Relaxed structures from a DFT study of Ta at the coincidence interface of Ru(0001) with TiN(001)

They can include metastable forms and reference structures, such as a clean host or a free molecule. Learned potentials proposed many of the starting structures, and made any amorphous part.

A periodic cell (N44Ru95TaTi44), relaxed in r2SCAN with the first 38 atoms held:
184
Lattice="-2.7043 9.368 0 -10.8172 0 0 -0.429 -0.5017 21.4518" pbc="T T T"
Ti -2.168 0.465 18.149
N -4.201 0.799 18.135
Ti -6.295 1.341 18.107
N -8.354 1.766 18.148
Ti -3.885 2.95 18.144
N -5.932 3.42 18.097
Ti -7.97 3.885 18.119
Ti -5.561 5.494 18.135
N -7.658 6.037 18.132
Ti -9.691 6.379 18.146
N -5.207 7.596 18.126
Ti -7.274 8.098 18.121
N -9.36 8.602 18.129
N -10.891 -0.011 18.208
Ti -10.409 2.086 18.245
N -1.807 2.53 18.185
N -10.05 4.297 18.181
Ti -12.274 4.745 18.24
N -3.506 5.061 18.154
N -11.797 6.827 18.204
Ti -3.165 7.312 18.187
Ti -11.395 8.887 18.195
Ru -6.598 -0.209 20.249
Ru -7.976 2.171 20.239
Ru -5.228 7.061 20.241
Ru -3.906 0.036 20.282
Ru -2.406 2.287 20.295
Ru -9.383 4.516 20.277
Ru -3.836 4.66 20.254
Ru -7.951 6.779 20.281
Ru -1.024 -0.087 20.388
Ru -5.298 2.245 20.419
Ru -6.622 4.506 20.42
Ru -10.725 6.883 20.445
Ru -9.309 -0.116 20.604
Ru -13.286 6.917 20.571
Ru -10.657 2.24 20.667
Ru -11.979 4.565 20.661
Ru -4.79 1.181 0.984
Ru -2.079 1.182 1.02
Ru -6.153 3.505 1.038
Ru -3.437 3.536 1.033
Ru -7.497 5.839 1.009
Ru -4.791 5.897 1.004
Ru -8.832 8.181 0.998
Ru -6.148 8.236 0.951
Ru -7.465 1.177 1.065
Ru -8.822 3.539 1.117
Ru -10.176 5.883 1.146
Ru -2.115 5.868 1.148
Ru -3.457 8.212 1.056
Ru -10.212 1.192 1.205
Ru -11.584 3.52 1.198
Ru -11.551 8.225 1.185
Ru -6.126 0.403 3.16
Ru -3.434 0.408 3.163
Ru -0.754 0.399 3.224
Ru -7.486 2.747 3.18
Ru -4.781 2.748 3.175
Ru -2.111 2.733 3.206
Ru -8.837 5.095 3.193
Ru -6.126 5.098 3.173
Ru -3.459 5.084 3.182
Ru -10.192 7.444 3.215
Ru -7.476 7.44 3.153
Ru -4.801 7.439 3.16
Ru -8.84 0.42 3.253
Ru -10.196 2.766 3.263
Ru -11.553 5.106 3.255
Ru -12.919 7.441 3.252
Ru -7.483 1.201 5.321
Ru -4.769 1.195 5.293
Ru -8.848 3.539 5.348
Ru -6.136 3.538 5.287
Ru -7.494 5.877 5.278
Ru -4.759 5.906 5.324
Ru -8.844 8.229 5.288
Ru -6.111 8.239 5.302
Ru -10.218 1.203 5.38
Ru -2.064 1.202 5.378
Ru -11.56 3.545 5.371
Ru -3.409 3.551 5.354
Ru -10.204 5.89 5.355
Ru -2.085 5.884 5.36
Ru -11.559 8.237 5.391
Ru -3.438 8.241 5.372
Ru -6.107 5.128 7.342
Ru -7.475 7.455 7.325
Ru -6.139 0.414 7.375
Ru -7.505 2.761 7.407
Ru -4.754 2.773 7.388
Ru -8.868 5.099 7.427
Ru -3.408 0.426 7.47
Ru -8.842 0.481 7.533
Ru -2.076 2.744 7.532
Ru -10.195 2.808 7.545
Ru -11.534 5.148 7.514
Ru -3.438 5.097 7.494
Ru -12.906 7.448 7.542
Ru -10.202 7.466 7.467
Ru -4.79 7.451 7.504
Ru -0.717 0.403 7.591
Ru -6.128 3.58 9.336
Ru -7.474 5.915 9.324
Ru -4.799 1.218 9.411
Ru -8.778 8.252 9.428
Ru -7.315 1.301 9.595
Ru -11.518 3.652 9.59
Ru -2.042 5.862 9.575
Ru -6.238 8.214 9.58
Ru -2.079 1.072 9.749
Ru -10.224 1.378 9.743
Ru -3.459 3.473 9.75
Ru -8.729 3.617 9.726
Ru -4.891 5.835 9.696
Ru -3.428 8.094 9.72
Ta -11.548 8.431 9.711
Ru -10.16 5.991 9.791
Ti -7.727 5.955 11.748
Ti -4.146 0.786 11.811
N -6.341 1.262 11.801
Ti -8.454 1.695 11.846
Ti -5.867 3.326 11.768
N -8.082 3.789 11.828
N -5.514 5.561 11.814
N -7.248 8.104 11.801
Ti -9.388 8.571 11.841
Ti -10.892 0.001 11.912
N -2.113 0.497 11.878
N -10.48 2.048 11.874
Ti -1.759 2.605 11.876
N -3.814 3.031 11.851
Ti -10.165 4.201 11.892
N -12.199 4.657 11.918
Ti -3.441 5.144 11.865
N -9.777 6.306 11.875
N -3.13 7.291 11.873
Ti -5.166 7.63 11.864
N -11.471 8.81 11.866
Ti -11.843 6.696 11.96
N -4.218 0.853 13.916
Ti -6.305 1.298 13.931
N -8.395 1.689 13.944
Ti -3.842 2.982 13.943
N -5.94 3.406 13.892
Ti -8.019 3.843 13.919
Ti -5.572 5.504 13.912
N -7.651 5.952 13.9
N -5.2 7.663 13.946
Ti -7.286 8.07 13.927
N -9.371 8.505 13.929
N -10.852 -0.006 13.98
Ti -2.132 0.457 13.97
Ti -10.484 2.091 13.995
N -1.753 2.554 13.978
N -10.114 4.236 13.979
Ti -12.208 4.674 14.008
N -3.476 5.113 13.963
Ti -9.733 6.363 13.954
N -11.835 6.794 13.995
Ti -3.11 7.272 13.985
Ti -11.466 8.894 13.956
Ti -4.211 0.821 16.023
N -6.301 1.286 16.033
N -3.846 2.974 16.049
Ti -5.931 3.404 16.009
N -8.02 3.843 16.034
N -5.567 5.533 16.034
Ti -7.647 5.994 16.022
Ti -5.196 7.638 16.046
N -7.286 8.093 16.035
Ti -9.373 8.559 16.033
Ti -10.844 0.017 16.077
N -2.123 0.425 16.067
Ti -8.393 1.713 16.056
N -10.482 2.133 16.11
Ti -1.75 2.58 16.098
Ti -10.115 4.233 16.098
N -12.195 4.68 16.12
Ti -3.482 5.109 16.066
N -9.739 6.391 16.061
Ti -11.828 6.798 16.077
N -3.103 7.236 16.092
N -11.466 8.948 16.092

A periodic cell (N44Ru95TaTi44), relaxed in r2SCAN with the first 38 atoms held:
184
Lattice="-2.7043 9.368 0 -10.8172 0 0 -0.429 -0.5017 21.4518" pbc="T T T"
Ti -2.168 0.465 18.149
N -4.201 0.799 18.135
Ti -6.295 1.341 18.107
N -8.354 1.766 18.148
Ti -3.885 2.95 18.144
N -5.932 3.42 18.097
Ti -7.97 3.885 18.119
Ti -5.561 5.494 18.135
N -7.658 6.037 18.132
Ti -9.691 6.379 18.146
N -5.207 7.596 18.126
Ti -7.274 8.098 18.121
N -9.36 8.602 18.129
N -10.891 -0.011 18.208
Ti -10.409 2.086 18.245
N -1.807 2.53 18.185
N -10.05 4.297 18.181
Ti -12.274 4.745 18.24
N -3.506 5.061 18.154
N -11.797 6.827 18.204
Ti -3.165 7.312 18.187
Ti -11.395 8.887 18.195
Ru -6.598 -0.209 20.249
Ru -7.976 2.171 20.239
Ru -5.228 7.061 20.241
Ru -3.906 0.036 20.282
Ru -2.406 2.287 20.295
Ru -9.383 4.516 20.277
Ru -3.836 4.66 20.254
Ru -7.951 6.779 20.281
Ru -1.024 -0.087 20.388
Ru -5.298 2.245 20.419
Ru -6.622 4.506 20.42
Ru -10.725 6.883 20.445
Ru -9.309 -0.116 20.604
Ru -13.286 6.917 20.571
Ru -10.657 2.24 20.667
Ru -11.979 4.565 20.661
Ru -4.795 1.166 0.983
Ru -2.083 1.164 1.025
Ru -6.158 3.489 1.036
Ru -3.442 3.516 1.039
Ru -7.5 5.822 1.01
Ru -4.795 5.877 1.011
Ru -8.834 8.163 0.996
Ru -6.152 8.218 0.952
Ru -7.465 1.157 1.063
Ru -8.821 3.519 1.118
Ru -10.175 5.864 1.145
Ru -2.123 5.851 1.143
Ru -3.462 8.193 1.056
Ru -10.218 1.172 1.198
Ru -11.591 3.503 1.192
Ru -11.554 8.203 1.18
Ru -8.844 0.386 3.244
Ru -6.13 0.37 3.156
Ru -3.44 0.372 3.165
Ru -0.761 0.366 3.222
Ru -7.488 2.712 3.179
Ru -4.784 2.713 3.175
Ru -2.115 2.698 3.206
Ru -11.559 5.076 3.247
Ru -8.841 5.063 3.192
Ru -6.129 5.063 3.178
Ru -3.464 5.054 3.185
Ru -12.924 7.405 3.246
Ru -10.196 7.412 3.21
Ru -7.482 7.404 3.157
Ru -4.806 7.406 3.166
Ru -10.2 2.729 3.252
Ru -7.5 1.147 5.323
Ru -4.777 1.156 5.287
Ru -11.559 3.494 5.345
Ru -8.856 3.495 5.344
Ru -6.136 3.484 5.293
Ru -7.494 5.823 5.282
Ru -4.769 5.857 5.343
Ru -8.851 8.172 5.288
Ru -6.119 8.179 5.308
Ru -2.079 1.147 5.385
Ru -10.211 1.16 5.361
Ru -3.428 3.503 5.351
Ru -10.207 5.848 5.353
Ru -2.098 5.84 5.364
Ru -11.573 8.186 5.37
Ru -3.451 8.169 5.364
Ru -6.147 0.355 7.349
Ru -7.488 7.38 7.338
Ru -7.52 2.695 7.386
Ru -4.748 2.698 7.413
Ru -8.878 5.041 7.415
Ru -6.108 5.047 7.364
Ru -0.707 0.334 7.537
Ru -8.865 0.397 7.536
Ru -3.438 0.355 7.482
Ru -10.19 2.737 7.521
Ru -2.08 2.7 7.502
Ru -3.443 5.038 7.515
Ru -11.534 5.065 7.489
Ru -10.24 7.405 7.467
Ru -4.8 7.396 7.542
Ru -12.91 7.382 7.562
Ru -6.144 3.469 9.341
Ru -7.487 5.824 9.33
Ru -8.837 8.177 9.382
Ru -4.881 1.147 9.453
Ru -7.434 1.18 9.543
Ru -11.485 3.549 9.553
Ru -1.989 5.789 9.584
Ru -6.314 8.114 9.63
Ta -2.061 0.955 9.697
Ru -10.131 1.3 9.697
Ru -8.76 3.565 9.729
Ru -4.938 5.776 9.72
Ru -11.543 8.267 9.726
Ru -3.464 3.377 9.783
Ru -10.162 5.898 9.767
Ru -3.406 7.985 9.751
Ti -4.186 0.828 11.845
N -6.327 1.301 11.806
Ti -5.85 3.447 11.768
N -8.073 3.833 11.82
N -5.509 5.599 11.833
Ti -7.72 6.057 11.767
N -7.241 8.139 11.809
Ti -9.443 8.604 11.792
Ti -10.829 0.018 11.896
N -2.107 0.59 11.862
Ti -8.424 1.756 11.86
N -10.463 2.098 11.877
N -3.805 3.08 11.871
Ti -10.154 4.244 11.886
N -12.203 4.728 11.938
Ti -3.423 5.178 11.87
N -9.773 6.362 11.856
Ti -11.831 6.777 11.9
N -3.114 7.334 11.872
Ti -5.149 7.658 11.859
N -11.472 8.892 11.867
Ti -1.734 2.701 11.967
Ti -2.117 0.483 13.948
N -4.212 0.884 13.925
Ti -6.305 1.317 13.922
N -8.386 1.724 13.95
Ti -3.846 3.015 13.95
N -5.937 3.436 13.897
Ti -8.014 3.882 13.915
Ti -5.565 5.545 13.929
N -7.65 5.984 13.901
N -5.192 7.698 13.943
Ti -7.287 8.097 13.929
N -9.37 8.537 13.918
N -10.842 0.027 13.974
Ti -10.472 2.116 13.986
N -1.744 2.592 14.004
N -10.105 4.276 13.979
Ti -12.197 4.726 14.019
N -3.469 5.15 13.969
Ti -9.735 6.402 13.954
N -11.829 6.835 13.977
Ti -3.104 7.301 13.991
Ti -11.461 8.926 13.973
Ti -4.207 0.832 16.02
N -6.298 1.3 16.032
Ti -5.93 3.422 16.014
N -8.018 3.859 16.034
N -5.565 5.548 16.038
Ti -7.648 6.013 16.02
Ti -5.191 7.657 16.045
N -7.284 8.108 16.035
Ti -9.37 8.571 16.04
Ti -10.847 0.028 16.078
N -2.119 0.438 16.071
Ti -8.389 1.73 16.057
N -10.476 2.149 16.11
Ti -1.745 2.593 16.091
N -3.844 2.991 16.052
Ti -10.111 4.25 16.098
N -12.192 4.7 16.126
Ti -3.478 5.127 16.071
N -9.738 6.409 16.061
Ti -11.824 6.814 16.082
N -3.098 7.253 16.093
N -11.463 8.963 16.087

A periodic cell (N44Ru95TaTi44), relaxed in r2SCAN with the first 38 atoms held:
184
Lattice="-2.7043 9.368 0 -10.8172 0 0 -0.429 -0.5017 21.4518" pbc="T T T"
Ti -2.168 0.465 18.149
N -4.201 0.799 18.135
Ti -6.295 1.341 18.107
N -8.354 1.766 18.148
Ti -3.885 2.95 18.144
N -5.932 3.42 18.097
Ti -7.97 3.885 18.119
Ti -5.561 5.494 18.135
N -7.658 6.037 18.132
Ti -9.691 6.379 18.146
N -5.207 7.596 18.126
Ti -7.274 8.098 18.121
N -9.36 8.602 18.129
N -10.891 -0.011 18.208
Ti -10.409 2.086 18.245
N -1.807 2.53 18.185
N -10.05 4.297 18.181
Ti -12.274 4.745 18.24
N -3.506 5.061 18.154
N -11.797 6.827 18.204
Ti -3.165 7.312 18.187
Ti -11.395 8.887 18.195
Ru -6.598 -0.209 20.249
Ru -7.976 2.171 20.239
Ru -5.228 7.061 20.241
Ru -3.906 0.036 20.282
Ru -2.406 2.287 20.295
Ru -9.383 4.516 20.277
Ru -3.836 4.66 20.254
Ru -7.951 6.779 20.281
Ru -1.024 -0.087 20.388
Ru -5.298 2.245 20.419
Ru -6.622 4.506 20.42
Ru -10.725 6.883 20.445
Ru -9.309 -0.116 20.604
Ru -13.286 6.917 20.571
Ru -10.657 2.24 20.667
Ru -11.979 4.565 20.661
Ru -4.8 1.165 0.983
Ru -2.088 1.165 1.02
Ru -6.163 3.491 1.036
Ru -3.446 3.519 1.041
Ru -7.506 5.823 1.008
Ru -4.801 5.88 1.011
Ru -8.839 8.165 0.997
Ru -6.157 8.219 0.954
Ru -7.47 1.159 1.062
Ru -8.827 3.522 1.119
Ru -10.181 5.866 1.146
Ru -2.128 5.852 1.143
Ru -3.466 8.196 1.054
Ru -10.225 1.173 1.197
Ru -11.597 3.505 1.192
Ru -11.56 8.206 1.183
Ru -8.86 0.391 3.246
Ru -6.14 0.37 3.159
Ru -3.45 0.377 3.163
Ru -0.77 0.369 3.226
Ru -7.501 2.716 3.176
Ru -4.796 2.719 3.176
Ru -2.127 2.704 3.204
Ru -11.57 5.077 3.248
Ru -8.849 5.068 3.194
Ru -6.139 5.069 3.175
Ru -3.471 5.056 3.189
Ru -12.936 7.414 3.244
Ru -10.206 7.414 3.21
Ru -7.491 7.409 3.16
Ru -4.817 7.412 3.165
Ru -10.21 2.732 3.252
Ru -4.784 1.147 5.285
Ru -7.518 1.155 5.314
Ru -11.578 3.508 5.348
Ru -8.873 3.503 5.34
Ru -6.154 3.499 5.28
Ru -7.507 5.833 5.291
Ru -2.102 5.85 5.349
Ru -4.792 5.861 5.332
Ru -8.863 8.168 5.29
Ru -6.138 8.197 5.322
Ru -2.101 1.147 5.362
Ru -10.239 1.158 5.374
Ru -3.435 3.509 5.367
Ru -10.227 5.85 5.357
Ru -11.586 8.195 5.376
Ru -3.46 8.186 5.374
Ru -6.175 0.359 7.335
Ru -7.537 2.7 7.367
Ru -4.788 2.707 7.404
Ru -8.899 5.045 7.414
Ru -6.117 5.055 7.372
Ru -7.497 7.39 7.355
Ru -8.892 0.407 7.529
Ru -3.443 0.373 7.506
Ru -2.088 2.688 7.505
Ru -10.214 2.75 7.521
Ru -11.558 5.08 7.512
Ru -3.456 5.063 7.487
Ru -10.257 7.406 7.462
Ru -4.821 7.401 7.533
Ru -0.76 0.343 7.588
Ru -12.923 7.403 7.551
Ru -7.501 5.811 9.334
Ru -4.898 1.108 9.437
Ru -6.21 3.498 9.356
Ru -8.862 8.186 9.381
Ru -7.451 1.182 9.508
Ru -11.493 3.586 9.583
Ru -2.022 5.833 9.58
Ru -6.336 8.162 9.648
Ru -10.209 1.278 9.678
Ta -3.504 3.376 9.717
Ru -8.791 3.557 9.728
Ru -4.932 5.782 9.737
Ru -3.406 8.039 9.718
Ru -2.109 1.007 9.769
Ru -10.176 5.916 9.77
Ru -11.554 8.29 9.755
Ti -4.137 0.828 11.822
N -6.307 1.308 11.817
Ti -8.429 1.732 11.847
N -3.775 3.104 11.835
Ti -5.872 3.415 11.768
N -8.066 3.82 11.816
N -5.501 5.61 11.839
Ti -7.683 6.088 11.755
N -7.222 8.15 11.81
Ti -9.422 8.619 11.794
Ti -10.832 0.003 11.89
N -2.089 0.526 11.884
N -10.461 2.081 11.874
Ti -1.681 2.589 11.943
Ti -10.139 4.243 11.883
N -12.192 4.703 11.873
N -9.757 6.36 11.853
Ti -11.816 6.78 11.903
N -3.097 7.322 11.884
Ti -5.13 7.68 11.867
N -11.458 8.89 11.874
Ti -3.422 5.244 11.959
N -4.201 0.883 13.918
Ti -6.296 1.312 13.926
N -8.378 1.718 13.943
Ti -3.827 3.014 13.932
N -5.927 3.436 13.893
Ti -8.008 3.875 13.904
Ti -5.57 5.545 13.925
N -7.643 5.983 13.901
Ti -9.724 6.399 13.946
Ti -7.279 8.109 13.934
N -9.358 8.536 13.917
N -10.831 0.021 13.978
Ti -2.109 0.47 13.975
Ti -10.462 2.113 13.994
N -1.733 2.58 13.993
N -10.097 4.27 13.974
Ti -12.186 4.7 13.992
N -3.459 5.148 13.987
N -11.816 6.828 13.978
Ti -3.091 7.299 14.009
N -5.182 7.697 13.952
Ti -11.445 8.924 13.974
Ti -4.204 0.841 16.023
N -6.292 1.301 16.033
Ti -5.921 3.418 16.011
N -8.014 3.857 16.031
N -5.562 5.548 16.038
Ti -7.645 6.006 16.022
N -7.28 8.107 16.036
Ti -9.364 8.569 16.037
Ti -10.836 0.023 16.086
N -2.113 0.436 16.069
Ti -8.384 1.732 16.055
N -10.471 2.145 16.112
Ti -1.742 2.591 16.086
N -3.84 2.987 16.057
Ti -10.109 4.252 16.094
N -12.185 4.697 16.114
Ti -3.471 5.12 16.056
N -9.734 6.406 16.058
Ti -11.817 6.808 16.08
N -3.093 7.253 16.101
Ti -5.191 7.655 16.052
N -11.458 8.961 16.088

A periodic cell (N44Ru95TaTi44), relaxed in r2SCAN with the first 38 atoms held:
184
Lattice="-2.7043 9.368 0 -10.8172 0 0 -0.429 -0.5017 21.4518" pbc="T T T"
Ti -2.168 0.465 18.149
N -4.201 0.799 18.135
Ti -6.295 1.341 18.107
N -8.354 1.766 18.148
Ti -3.885 2.95 18.144
N -5.932 3.42 18.097
Ti -7.97 3.885 18.119
Ti -5.561 5.494 18.135
N -7.658 6.037 18.132
Ti -9.691 6.379 18.146
N -5.207 7.596 18.126
Ti -7.274 8.098 18.121
N -9.36 8.602 18.129
N -10.891 -0.011 18.208
Ti -10.409 2.086 18.245
N -1.807 2.53 18.185
N -10.05 4.297 18.181
Ti -12.274 4.745 18.24
N -3.506 5.061 18.154
N -11.797 6.827 18.204
Ti -3.165 7.312 18.187
Ti -11.395 8.887 18.195
Ru -6.598 -0.209 20.249
Ru -7.976 2.171 20.239
Ru -5.228 7.061 20.241
Ru -3.906 0.036 20.282
Ru -2.406 2.287 20.295
Ru -9.383 4.516 20.277
Ru -3.836 4.66 20.254
Ru -7.951 6.779 20.281
Ru -1.024 -0.087 20.388
Ru -5.298 2.245 20.419
Ru -6.622 4.506 20.42
Ru -10.725 6.883 20.445
Ru -9.309 -0.116 20.604
Ru -13.286 6.917 20.571
Ru -10.657 2.24 20.667
Ru -11.979 4.565 20.661
Ru -4.789 1.182 0.984
Ru -2.077 1.184 1.021
Ru -6.153 3.506 1.037
Ru -3.435 3.537 1.031
Ru -7.496 5.841 1.012
Ru -4.79 5.898 1.006
Ru -8.831 8.181 0.997
Ru -6.146 8.237 0.951
Ru -7.464 1.176 1.063
Ru -8.821 3.539 1.117
Ru -10.174 5.884 1.147
Ru -2.114 5.869 1.149
Ru -3.455 8.212 1.056
Ru -10.212 1.19 1.203
Ru -11.582 3.521 1.199
Ru -11.551 8.223 1.184
Ru -8.84 0.424 3.249
Ru -6.124 0.407 3.157
Ru -3.432 0.408 3.161
Ru -0.753 0.4 3.23
Ru -7.484 2.745 3.181
Ru -4.779 2.75 3.174
Ru -2.109 2.732 3.206
Ru -8.836 5.096 3.196
Ru -6.123 5.099 3.17
Ru -3.457 5.087 3.183
Ru -12.918 7.442 3.25
Ru -10.188 7.444 3.216
Ru -7.477 7.441 3.155
Ru -4.798 7.44 3.164
Ru -10.193 2.764 3.261
Ru -11.55 5.105 3.256
Ru -7.496 1.198 5.328
Ru -4.762 1.204 5.287
Ru -8.852 3.537 5.347
Ru -6.133 3.533 5.283
Ru -3.407 3.554 5.349
Ru -7.489 5.886 5.273
Ru -4.752 5.909 5.326
Ru -8.833 8.224 5.283
Ru -6.112 8.24 5.312
Ru -10.206 1.205 5.391
Ru -2.064 1.201 5.376
Ru -11.551 3.537 5.368
Ru -10.197 5.895 5.369
Ru -2.088 5.9 5.364
Ru -11.567 8.239 5.37
Ru -3.429 8.233 5.38
Ru -6.129 0.431 7.35
Ru -6.099 5.121 7.323
Ru -7.473 7.45 7.34
Ru -7.509 2.758 7.407
Ru -4.753 2.78 7.391
Ru -8.849 5.106 7.423
Ru -3.408 0.428 7.475
Ru -2.075 2.742 7.532
Ru -11.536 5.13 7.498
Ru -3.431 5.1 7.494
Ru -10.205 7.482 7.466
Ru -4.785 7.453 7.511
Ru -0.714 0.406 7.592
Ru -8.849 0.463 7.555
Ru -10.187 2.807 7.555
Ru -12.887 7.458 7.564
Ru -6.138 3.591 9.335
Ru -7.423 5.909 9.344
Ru -4.81 1.219 9.421
Ru -8.766 8.291 9.391
Ru -7.366 1.255 9.571
Ru -11.52 3.618 9.599
Ru -2.045 5.883 9.579
Ru -6.259 8.224 9.593
Ru -10.179 1.358 9.726
Ru -3.463 3.468 9.736
Ru -4.856 5.841 9.71
Ta -10.097 6.02 9.749
Ru -3.393 8.121 9.691
Ru -2.068 1.069 9.758
Ru -8.728 3.62 9.755
Ru -11.539 8.345 9.759
Ti -4.155 0.77 11.811
N -6.343 1.249 11.799
N -3.814 3.03 11.845
Ti -5.873 3.309 11.754
N -8.076 3.772 11.839
N -5.509 5.562 11.814
Ti -7.684 5.968 11.762
N -9.797 6.291 11.844
N -7.245 8.093 11.801
Ti -9.449 8.549 11.805
Ti -10.87 0.008 11.898
N -2.116 0.494 11.878
Ti -8.444 1.685 11.867
N -10.479 2.05 11.888
Ti -1.767 2.596 11.879
N -12.19 4.66 11.862
Ti -3.437 5.14 11.866
N -3.118 7.294 11.886
Ti -5.144 7.64 11.858
N -11.49 8.857 11.882
Ti -10.155 4.131 11.965
Ti -11.906 6.79 11.958
N -4.22 0.849 13.912
Ti -6.305 1.278 13.929
Ti -3.845 2.98 13.942
N -5.936 3.4 13.892
Ti -8.005 3.839 13.924
Ti -5.568 5.506 13.907
N -7.651 5.95 13.9
Ti -9.741 6.364 13.936
N -5.2 7.665 13.943
Ti -7.288 8.072 13.922
N -9.374 8.501 13.919
N -10.855 -0.006 13.982
Ti -2.133 0.454 13.968
N -8.394 1.686 13.955
Ti -10.488 2.086 14.009
N -1.756 2.554 13.979
N -10.114 4.235 13.997
Ti -12.203 4.687 13.989
N -3.475 5.112 13.961
N -11.84 6.801 13.991
Ti -3.119 7.271 14
Ti -11.468 8.906 13.985
Ti -4.212 0.82 16.021
N -6.299 1.285 16.033
N -3.846 2.973 16.048
Ti -5.929 3.406 16.012
N -8.018 3.842 16.037
N -5.567 5.532 16.032
Ti -7.653 5.996 16.018
Ti -5.196 7.635 16.046
N -7.288 8.091 16.031
Ti -9.37 8.549 16.035
Ti -10.849 0.021 16.085
N -2.124 0.425 16.067
Ti -8.388 1.712 16.061
N -10.482 2.131 16.118
Ti -1.752 2.583 16.097
Ti -10.116 4.236 16.086
N -12.199 4.681 16.111
Ti -3.477 5.105 16.065
N -9.74 6.394 16.067
Ti -11.827 6.8 16.072
N -3.104 7.238 16.098
N -11.467 8.948 16.092

A periodic cell (N44Ru95TaTi44), relaxed in r2SCAN with the first 38 atoms held:
184
Lattice="-2.7043 9.368 0 -10.8172 0 0 -0.429 -0.5017 21.4518" pbc="T T T"
Ti -2.168 0.465 18.149
N -4.201 0.799 18.135
Ti -6.295 1.341 18.107
N -8.354 1.766 18.148
Ti -3.885 2.95 18.144
N -5.932 3.42 18.097
Ti -7.97 3.885 18.119
Ti -5.561 5.494 18.135
N -7.658 6.037 18.132
Ti -9.691 6.379 18.146
N -5.207 7.596 18.126
Ti -7.274 8.098 18.121
N -9.36 8.602 18.129
N -10.891 -0.011 18.208
Ti -10.409 2.086 18.245
N -1.807 2.53 18.185
N -10.05 4.297 18.181
Ti -12.274 4.745 18.24
N -3.506 5.061 18.154
N -11.797 6.827 18.204
Ti -3.165 7.312 18.187
Ti -11.395 8.887 18.195
Ru -6.598 -0.209 20.249
Ru -7.976 2.171 20.239
Ru -5.228 7.061 20.241
Ru -3.906 0.036 20.282
Ru -2.406 2.287 20.295
Ru -9.383 4.516 20.277
Ru -3.836 4.66 20.254
Ru -7.951 6.779 20.281
Ru -1.024 -0.087 20.388
Ru -5.298 2.245 20.419
Ru -6.622 4.506 20.42
Ru -10.725 6.883 20.445
Ru -9.309 -0.116 20.604
Ru -13.286 6.917 20.571
Ru -10.657 2.24 20.667
Ru -11.979 4.565 20.661
Ru -4.798 1.183 0.984
Ru -2.085 1.187 1.023
Ru -6.159 3.507 1.037
Ru -3.445 3.54 1.033
Ru -7.503 5.841 1.01
Ru -4.799 5.9 1.008
Ru -8.838 8.183 0.994
Ru -6.154 8.239 0.95
Ru -7.471 1.178 1.067
Ru -8.83 3.544 1.119
Ru -10.183 5.887 1.146
Ru -2.124 5.87 1.146
Ru -3.463 8.214 1.054
Ru -10.222 1.195 1.202
Ru -11.59 3.523 1.202
Ru -11.559 8.225 1.186
Ru -8.856 0.428 3.247
Ru -6.136 0.409 3.159
Ru -3.449 0.413 3.157
Ru -0.769 0.409 3.233
Ru -2.124 2.74 3.203
Ru -7.498 2.751 3.18
Ru -4.795 2.755 3.176
Ru -8.85 5.104 3.194
Ru -6.139 5.104 3.176
Ru -3.472 5.093 3.187
Ru -12.934 7.449 3.247
Ru -10.202 7.448 3.209
Ru -7.49 7.445 3.157
Ru -4.816 7.444 3.161
Ru -10.211 2.768 3.265
Ru -11.567 5.115 3.255
Ru -7.512 1.215 5.326
Ru -4.786 1.206 5.287
Ru -6.155 3.539 5.293
Ru -8.858 3.557 5.337
Ru -7.514 5.89 5.285
Ru -4.777 5.913 5.336
Ru -8.867 8.229 5.289
Ru -6.134 8.247 5.304
Ru -10.232 1.213 5.393
Ru -2.093 1.221 5.372
Ru -11.592 3.556 5.368
Ru -3.43 3.561 5.359
Ru -10.218 5.902 5.357
Ru -2.11 5.905 5.367
Ru -11.582 8.241 5.373
Ru -3.454 8.236 5.366
Ru -6.127 5.129 7.341
Ru -7.498 7.467 7.343
Ru -6.159 0.434 7.356
Ru -7.542 2.768 7.41
Ru -4.777 2.781 7.397
Ru -8.887 5.109 7.432
Ru -3.44 0.433 7.475
Ru -8.859 0.462 7.511
Ru -2.1 2.752 7.549
Ru -10.225 2.85 7.528
Ru -3.457 5.114 7.501
Ru -11.567 5.165 7.513
Ru -12.922 7.498 7.549
Ru -10.252 7.472 7.476
Ru -4.819 7.458 7.511
Ru -0.774 0.412 7.571
Ru -6.158 3.586 9.337
Ru -7.479 5.906 9.325
Ru -4.842 1.217 9.425
Ru -8.848 8.278 9.379
Ru -7.388 1.272 9.574
Ta -10.271 1.442 9.634
Ru -2.049 5.966 9.563
Ru -6.303 8.21 9.609
Ru -3.506 3.464 9.743
Ru -11.631 3.715 9.671
Ru -4.912 5.85 9.711
Ru -3.449 8.112 9.69
Ru -2.135 1.058 9.803
Ru -8.699 3.677 9.756
Ru -10.16 5.981 9.757
Ru -11.573 8.397 9.794
Ti -4.165 0.772 11.833
N -6.316 1.26 11.811
Ti -5.845 3.342 11.763
N -8.051 3.797 11.834
N -5.498 5.559 11.82
Ti -7.707 5.987 11.773
N -7.236 8.097 11.801
Ti -9.435 8.557 11.799
N -2.116 0.472 11.892
Ti -8.388 1.711 11.91
N -10.437 1.991 11.892
Ti -1.75 2.557 11.878
N -3.797 3.031 11.854
Ti -10.138 4.176 11.868
N -12.163 4.614 11.854
Ti -3.419 5.143 11.855
N -9.767 6.321 11.855
Ti -11.827 6.741 11.894
N -3.104 7.272 11.87
Ti -5.145 7.633 11.861
N -11.474 8.852 11.895
Ti -10.844 -0.057 11.956
N -4.21 0.847 13.923
Ti -6.287 1.289 13.941
Ti -3.83 2.985 13.941
N -5.927 3.406 13.896
Ti -8.003 3.861 13.921
Ti -5.553 5.506 13.91
N -7.643 5.955 13.9
Ti -9.738 6.363 13.948
N -5.189 7.658 13.946
Ti -7.286 8.062 13.93
N -9.363 8.502 13.921
N -10.841 -0.02 13.997
Ti -2.126 0.446 13.97
N -8.377 1.688 13.966
Ti -10.473 2.083 13.98
N -1.74 2.545 13.975
N -10.101 4.234 13.967
Ti -12.186 4.663 13.985
N -3.457 5.106 13.954
N -11.824 6.786 13.97
Ti -3.098 7.244 13.99
Ti -11.448 8.883 13.979
Ti -4.207 0.819 16.025
N -6.294 1.284 16.038
N -3.839 2.972 16.048
Ti -5.922 3.407 16.014
N -8.015 3.844 16.036
N -5.56 5.531 16.034
Ti -7.645 5.993 16.017
Ti -5.19 7.632 16.046
N -7.281 8.091 16.035
Ti -9.366 8.553 16.04
Ti -10.839 0.011 16.081
N -2.117 0.421 16.067
Ti -8.387 1.719 16.055
N -10.477 2.13 16.115
Ti -1.739 2.579 16.094
Ti -10.111 4.232 16.095
N -12.188 4.677 16.107
Ti -3.472 5.104 16.062
N -9.737 6.389 16.058
Ti -11.822 6.787 16.078
N -3.095 7.23 16.094
N -11.461 8.943 16.09
